Relaxed structures: P4/mmm TiAl(110) on Pm-3m BaSnO3(110)

3 cells of TiAl(110) on 2 of BaSnO3(110), with [001] along [001]; the film is strained by +1.5% and −2.0% in the plane and +0.4% along its normal. The learned potential PET-MAD placed the film on the substrate, for up to three pairs of terminations. DFT then relaxed up to 6 Å on each side of the interface, with the rest of the substrate held and the rest of the film rigid, and the same atoms of each slab alone.

The interface (18 Al, 14 Ba, 42 O, 14 Sn and 18 Ti atoms), relaxed in r2SCAN+rVV10:
106
Lattice="4.1233 0 0 0 11.6624 0 0 0 44.8" pbc="T T F"
O 2.063 4.471 6.76
O 2.063 10.302 6.76
Ba 0.001 5.684 7.768
Ba 0.001 11.515 7.768
O 0.001 2.621 7.912
O 0.001 8.452 7.912
Sn 2.063 2.974 8.009
Sn 2.063 8.805 8.009
O 2.062 1.304 9.207
O 2.062 7.136 9.207
O 2.058 4.23 9.58
O 2.058 10.061 9.58
O 4.123 0.017 10.839
Sn 2.061 5.826 10.843
O 4.123 5.848 10.839
Sn 2.061 11.657 10.843
Ba 4.121 2.889 10.889
Ba 4.121 8.72 10.889
O 2.062 1.458 12.312
O 2.062 4.373 12.312
O 2.062 7.289 12.312
O 2.062 10.205 12.312
Ba 0 0 13.769
O 0 2.916 13.769
Sn 2.062 2.916 13.769
Ba 0 5.831 13.769
O 0 8.747 13.769
Sn 2.062 8.747 13.769
O 2.062 1.458 15.227
O 2.062 4.373 15.227
O 2.062 7.289 15.227
O 2.062 10.205 15.227
O 0 0 16.685
Sn 2.062 0 16.685
Ba 0 2.916 16.685
O 0 5.831 16.685
Sn 2.062 5.831 16.685
Ba 0 8.747 16.685
O 2.062 1.458 18.143
O 2.062 4.373 18.143
O 2.062 7.289 18.143
O 2.062 10.205 18.143
Ba 0 0 19.601
O 0 2.916 19.601
Sn 2.062 2.916 19.601
Ba 0 5.831 19.601
O 0 8.747 19.601
Sn 2.062 8.747 19.601
O 2.062 1.458 21.058
O 2.062 4.373 21.058
O 2.062 7.289 21.058
O 2.062 10.205 21.058
Sn 2.062 0.001 22.515
Ba 0 2.935 22.505
O 0 5.841 22.488
Sn 2.062 5.83 22.493
Ba 0 8.747 22.529
O 0 11.64 22.579
O 2.062 1.462 24.01
O 2.062 4.362 23.98
O 2.062 7.312 23.987
O 2.062 10.242 24.114
Ba 0.001 5.954 25.165
Ba 0.001 11.643 25.257
Sn 2.063 2.989 25.606
O 0 8.683 25.582
Sn 2.062 8.714 25.666
O 0.002 3.493 25.829
O 2.063 4.784 27.047
O 2.064 0.196 27.487
Ti 0.002 4.162 27.863
Ti 0.004 8.29 27.95
Al 2.064 6.25 28.118
Al 2.064 2.03 28.2
Ti 0.003 0.235 28.345
Al 2.064 10.129 28.292
Ti 0.003 6.159 30.012
Ti 0.003 2.336 30.054
Al 2.064 4.25 30.072
Al 2.064 8.102 30.084
Ti 0.003 10.048 30.184
Al 2.064 0.348 30.334
Al 2.064 2.339 32.131
Ti 0.003 4.262 32.142
Al 2.064 6.165 32.08
Ti 0.003 8.088 32.142
Ti 0.003 0.367 32.183
Al 2.064 10.041 32.166
Al 2.063 0.35 34.125
Ti 0.004 2.293 34.122
Al 2.063 4.237 34.125
Ti 0.004 6.18 34.122
Al 2.063 8.125 34.125
Ti 0.004 10.068 34.122
Ti 0.001 0.349 36.099
Al 2.063 2.293 36.126
Ti 0.001 4.237 36.099
Al 2.063 6.181 36.126
Ti 0.001 8.124 36.099
Al 2.063 10.068 36.126
Al 2.06 0.349 38.067
Ti 4.122 2.291 38.072
Al 2.06 4.237 38.067
Ti 4.122 6.178 38.072
Al 2.06 8.124 38.067
Ti 4.122 10.066 38.072

The strained slab of P4/mmm TiAl(110) alone (18 Al and 18 Ti atoms), relaxed in r2SCAN+rVV10:
36
Lattice="4.1233 0 0 0 11.6624 0 0 0 23.04" pbc="T T F"
Ti 0.007 0.356 6.6
Al 2.068 2.3 6.589
Ti 0.007 4.244 6.6
Al 2.068 6.188 6.589
Ti 0.007 8.132 6.6
Al 2.068 10.075 6.589
Al 2.069 0.357 8.505
Al 2.069 4.244 8.505
Al 2.069 8.131 8.505
Ti 0.007 2.3 8.564
Ti 0.007 6.188 8.564
Ti 0.007 10.075 8.564
Ti 0.008 0.357 10.544
Al 2.069 2.3 10.525
Ti 0.008 4.244 10.544
Al 2.069 6.187 10.525
Ti 0.008 8.131 10.544
Al 2.069 10.075 10.525
Al 2.069 0.357 12.5
Ti 0.009 2.3 12.497
Al 2.069 4.244 12.5
Ti 0.009 6.187 12.497
Al 2.069 8.131 12.5
Ti 0.009 10.075 12.497
Ti 0.006 0.356 14.475
Al 2.068 2.3 14.501
Ti 0.006 4.244 14.475
Al 2.068 6.188 14.501
Ti 0.006 8.131 14.475
Al 2.068 10.075 14.501
Al 2.065 0.356 16.443
Ti 0.004 2.298 16.448
Al 2.065 4.243 16.443
Ti 0.004 6.185 16.448
Al 2.065 8.131 16.443
Ti 0.004 10.073 16.448
